Relaxed structures: Cu2AlN2I

In Cu2AlN2I, every Al atom was replaced by Sc or Ga. Each began in the structure of Cu2AlN2I, and the atoms and the lattice relaxed within its symmetry.

Cu2AlN2I (I-4m2), relaxed in PBE (VASP) (doubtful):
{"group": "I-4m2", "cell": {"a": 3.816, "c": 11.422}, "sites": [["Al", "2d", 0, 0.5, 0.75], ["Cu", "2b", 0, 0, 0.5], ["Cu", "2c", 0, 0.5, 0.25], ["I", "2a", 0, 0, 0], ["N", "4e", 0, 0, 0.3024]]}

Cu2GaN2I (I-4m2), held on the lattice of Cu2AlN2I, relaxed in PBE (VASP) (doubtful):
{"group": "I-4m2", "cell": {"a": 3.816, "c": 11.416}, "sites": [["Cu", "2b", 0, 0, 0.5], ["Cu", "2c", 0, 0.5, 0.25], ["Ga", "2d", 0, 0.5, 0.75], ["I", "2a", 0, 0, 0], ["N", "4e", 0, 0, 0.3139]]}
